Relaxed point defects in Si19Te8 (R3c)

Each is one defect in a periodic cell, named by the atoms that it adds and removes. Nearby atoms may have rearranged, and its site needn't be the most stable one. Unless it was free, the lattice is the bulk crystal's, which may come from another functional.

Te in place of one Si atom (Si37Te17, charge +4), relaxed in r2SCAN:
54
Lattice="-7.4274 4.2882 6.1393 -7.4274 -4.2882 -6.1393 0 -8.5764 6.1393" pbc="T T T"
Te -7.8 -4.122 -3.692
Si -6.555 -7.472 -2.218
Si -10.718 -3.485 -2.096
Si -5.2 -1.955 -1.968
Si -1.61 -1.028 -1.235
Si -9.309 -1.876 -1.092
Si -8.329 -6.576 -0.889
Si -5.05 -4.076 -0.899
Si -7.361 -10.519 -0.498
Si -12.842 -1.28 -0.412
Te -7.479 -4.27 -0.058
Te -5.55 -7.601 1.116
Si -9.257 -7.45 1.121
Si -3.897 -4.58 1.111
Te -5.569 -1.059 1.128
Te -11.121 -4.31 1.212
Si -9.199 -1.113 1.166
Si -7.736 -9.213 1.504
Te -2.826 -2.235 1.48
Si -11.541 -1.027 1.582
Si -7.498 -1.998 2.603
Si -9.372 -5.667 2.694
Si -5.355 -5.503 2.711
Si -7.405 -4.355 2.959
Si -7.425 -9.887 3.738
Si -12.252 -1.591 3.747
Si -2.675 -1.462 3.977
Si -3.651 -8.708 4.158
Si -13.108 -5.394 4.172
Te -1.956 -5.401 4.217
Te -9.269 0.824 4.214
Si -5.602 1.185 4.189
Te -11.125 -8.585 4.272
Si -7.01 -0.684 4.549
Te -7.41 -7.464 4.591
Si -4.34 -6.494 4.634
Si -10.782 -5.453 4.621
Te -10.161 -2.803 4.567
Te -4.728 -2.754 4.631
Te -7.413 -4.295 5.672
Si -14.757 -8.552 6.072
Si -5.259 -5.541 6.593
Si -7.406 -1.416 6.742
Si -10.043 -5.908 6.782
Si -8.333 -7.511 7.011
Si -4.16 -3.514 7.038
Si -9.679 -1.989 7.056
Te -7.422 1.083 7.633
Te -12.164 -7.043 7.739
Te -2.669 -7.003 7.814
Si -5.484 -1.827 8.049
Si -10.203 -4.02 8.134
Si -6.527 -6.594 8.274
Te -7.592 -4.338 9.081

Te in place of one Si atom (Si37Te17, charge +1, atomic moments summing to 0.5 μB), relaxed in r2SCAN:
54
Lattice="-7.4274 4.2882 6.1393 -7.4274 -4.2882 -6.1393 0 -8.5764 6.1393" pbc="T T T"
Te -7.45 -4.322 -3.513
Si -6.496 -7.478 -2.243
Si -10.62 -3.434 -2.199
Si -5.141 -1.949 -2.134
Si -1.593 -0.971 -1.227
Si -8.365 -6.681 -0.959
Si -8.976 -2.225 -0.957
Si -5.048 -4.009 -0.933
Si -7.376 -10.562 -0.474
Si -12.836 -1.235 -0.423
Te -7.487 -4.322 -0.045
Si -14.773 -0.001 0.074
Si -9.273 -7.449 1.102
Si -3.894 -4.49 1.098
Si -9.19 -1.088 1.148
Te -5.759 -1.063 1.109
Te -5.546 -7.513 1.151
Te -11.139 -4.315 1.244
Te -2.836 -2.161 1.41
Si -8.156 -9.504 1.53
Si -11.526 -0.993 1.551
Si -9.39 -5.649 2.669
Si -5.374 -5.387 2.7
Si -7.605 -1.974 2.67
Si -7.467 -4.317 3.118
Si -7.382 -9.911 3.711
Si -12.293 -1.511 3.7
Si -2.608 -1.432 3.856
Si -3.627 -8.661 4.1
Te -11.128 -8.517 4.236
Si -13.108 -5.408 4.211
Te -9.214 0.885 4.209
Si -5.531 1.216 4.179
Te -1.967 -5.395 4.268
Te -10.18 -2.759 4.529
Te -7.355 -7.461 4.557
Si -4.554 -6.536 4.631
Si -10.812 -5.82 4.589
Te -4.717 -2.692 4.591
Si -6.911 -0.698 4.569
Te -7.433 -4.295 5.72
Si -9.886 -5.797 6.718
Si -4.911 -5.68 6.803
Si -7.418 -1.353 6.756
Si -9.702 -1.912 6.944
Si -8.248 -7.499 7.002
Si -4.182 -3.471 6.992
Te -2.775 -6.993 7.645
Te -7.276 1.091 7.599
Te -12.077 -6.992 7.658
Si -10.353 -3.903 8.019
Si -5.545 -1.867 8.074
Si -6.507 -6.519 8.3
Te -7.581 -4.283 9.089
